Relaxed structures: Os(0001) on Mo2C(111) (ζ-Fe2N structure)

The metal film is strained to fit the substrate, and the learned potential PET-MAD placed it. DFT then relaxed the substrate's upper half and the film's two nearest planes, with the rest of the film rigid.

The substrate's slab alone (24 C and 48 Mo atoms), relaxed in r2SCAN+rVV10:
72
Lattice="3.8483 6.9775 0 -10.1912 6.9775 0 0 0 27.606" pbc="T T F"
Mo -7.443 7.814 5.5
Mo -0.423 7.814 5.5
C -2.832 2.102 6.064
C -4.445 5.329 6.086
C 2.575 5.329 6.086
Mo -4.638 7.441 6.064
Mo 2.382 7.441 6.064
C -6.003 9.079 6.064
Mo -2.413 5.487 6.278
Mo -5.585 12.465 6.278
Mo -6.471 5.262 6.608
Mo 0.549 5.262 6.608
C 0.608 3.217 6.891
Mo -4.332 3.382 6.91
C -2.564 10.195 6.891
Mo -7.503 10.36 6.91
C -7.948 6.743 7.039
C -0.928 6.743 7.039
Mo -1.437 3.144 7.264
Mo -4.608 10.121 7.264
Mo -9.464 8.181 7.472
Mo -2.444 8.181 7.472
Mo -6.464 7.887 8.03
Mo 0.555 7.887 8.03
Mo -4.332 6.031 8.271
Mo 2.688 6.031 8.271
Mo -1.433 5.739 8.809
Mo -4.605 12.717 8.809
Mo 0.778 3.809 9.06
Mo -2.394 10.787 9.06
C -1.3 3.682 9.286
C -9.906 7.17 9.286
C -2.886 7.17 9.286
C -4.472 10.659 9.286
Mo -3.379 3.549 9.51
Mo -6.55 10.526 9.51
Mo -1.112 1.666 9.886
Mo -4.284 8.643 9.886
C -4.833 4.955 10.084
C 2.187 4.955 10.084
C -6.38 8.507 10.08
C 0.64 8.507 10.08
Mo -8.471 8.344 10.326
Mo -1.451 8.344 10.326
Mo -6.247 6.443 10.542
Mo 0.773 6.443 10.542
Mo -3.374 6.126 11.071
Mo -6.545 13.104 11.071
Mo -1.236 4.291 11.323
Mo -4.407 11.268 11.323
Mo -5.257 3.983 11.906
Mo 1.763 3.983 11.906
Mo -6.258 9.029 12.103
Mo 0.762 9.029 12.103
C -6.771 5.434 12.306
C 0.249 5.434 12.306
Mo -0.192 1.814 12.451
Mo -3.364 8.792 12.451
C -8.301 8.95 12.482
C -1.281 8.95 12.482
Mo -8.248 6.905 12.749
Mo -1.228 6.905 12.749
Mo -5.283 6.684 13.075
Mo 1.736 6.684 13.075
C -1.685 3.109 13.291
Mo -3.065 4.732 13.288
C -3.254 6.839 13.262
C 3.765 6.839 13.262
C -4.857 10.086 13.291
Mo -6.236 11.71 13.288
Mo -0.244 4.371 13.855
Mo -3.416 11.349 13.855

The strained film alone (60 Os atoms), relaxed in r2SCAN+rVV10:
60
Lattice="3.8483 6.9775 0 -10.1912 6.9775 0 0 0 27.606" pbc="T T F"
Os 0.103 0.242 16.177
Os -1.422 2.568 16.177
Os 1.386 2.568 16.177
Os -5.755 4.894 16.177
Os -2.947 4.894 16.177
Os -0.139 4.894 16.177
Os 2.669 4.894 16.177
Os -7.28 7.219 16.177
Os -4.472 7.219 16.177
Os -1.664 7.219 16.177
Os 1.144 7.219 16.177
Os -5.997 9.545 16.177
Os -3.19 9.545 16.177
Os -0.382 9.545 16.177
Os -4.715 11.871 16.177
Os 0.004 1.806 18.262
Os -4.33 4.132 18.262
Os -1.522 4.132 18.262
Os 1.286 4.132 18.262
Os -8.663 6.458 18.262
Os -5.855 6.458 18.262
Os -3.047 6.458 18.262
Os -0.239 6.458 18.262
Os 2.569 6.458 18.262
Os -7.38 8.783 18.262
Os -4.572 8.783 18.262
Os -1.764 8.783 18.262
Os 1.044 8.783 18.262
Os -6.097 11.109 18.262
Os -3.289 11.109 18.262
Os 0.107 0.239 20.395
Os -1.418 2.565 20.395
Os 1.39 2.565 20.395
Os -5.751 4.891 20.395
Os -2.943 4.891 20.395
Os -0.135 4.891 20.395
Os 2.673 4.891 20.395
Os -7.276 7.217 20.395
Os -4.468 7.217 20.395
Os -1.66 7.216 20.395
Os 1.148 7.217 20.395
Os -5.993 9.542 20.395
Os -3.185 9.542 20.395
Os -0.377 9.542 20.395
Os -4.71 11.868 20.395
Os 0.027 1.79 22.55
Os -4.306 4.115 22.55
Os -1.498 4.115 22.55
Os 1.309 4.115 22.55
Os -8.639 6.441 22.55
Os -5.831 6.441 22.55
Os -3.024 6.441 22.55
Os -0.216 6.441 22.55
Os 2.592 6.441 22.55
Os -7.357 8.767 22.55
Os -4.549 8.767 22.55
Os -1.741 8.767 22.55
Os 1.067 8.767 22.55
Os -6.074 11.093 22.55
Os -3.266 11.093 22.55
